Relaxed point defects in LaLuO2 (R-3m)

Each is one defect in a periodic cell, named by the atoms that it adds and removes. Nearby atoms may have rearranged, and its site needn't be the most stable one. Unless it was free, the lattice is the bulk crystal's, which may come from another functional.

One Lu vacancy (La12Lu11O24), relaxed in r2SCAN:
47
Lattice="-6.7927 1.9609 -6.0249 -1.6982 -6.8631 -6.0249 -3.3963 -7.8435 6.0249" pbc="T T T"
Lu -6.788 -5.892 -9.037
O -6.788 -7.839 -7.897
O -8.489 -4.901 -7.887
O -5.092 -4.905 -7.91
O -6.794 -1.958 -7.91
La -10.192 -9.817 -6.063
La -6.774 -9.794 -6.015
La -8.488 -6.851 -5.986
La -5.08 -6.863 -6.034
La -6.813 -3.933 -5.976
La -3.411 -3.921 -6.016
La -5.102 -0.993 -6.016
O -6.624 -5.978 -4.258
O -8.49 -2.748 -4.258
O -10.191 -11.766 -4.163
O -8.481 -8.816 -4.172
O -5.085 -8.819 -4.143
O -3.398 -5.88 -4.14
O -5.118 -2.955 -4.135
O -6.791 -0.003 -4.14
Lu -8.485 -10.781 -3.007
Lu -5.061 -10.843 -3.012
Lu -10.144 -7.773 -3.029
Lu -6.826 -7.785 -3.012
Lu -3.403 -7.847 -3.017
Lu -5.178 -4.906 -2.996
Lu -1.703 -4.893 -3.012
Lu -6.837 -2.031 -2.996
Lu -3.396 -1.961 -3.012
O -6.802 -9.81 -1.882
O -3.406 -9.812 -1.852
O -5.106 -6.868 -1.852
O -3.39 -3.92 -1.872
O -1.675 -0.967 -1.89
O -5.263 -12.65 -1.766
O -8.492 -7.057 -1.766
O -6.635 -3.831 -1.747
La -5.113 -8.834 -0.01
La -10.169 -5.871 -0.049
La -6.805 -5.879 -0.039
La -3.384 -5.887 0.039
La -1.691 -2.928 -0.009
O -3.554 -7.935 1.747
O -5.099 -10.79 1.872
O -6.799 -7.845 1.872
O -5.083 -4.898 1.852
Lu -5.011 -6.859 2.996
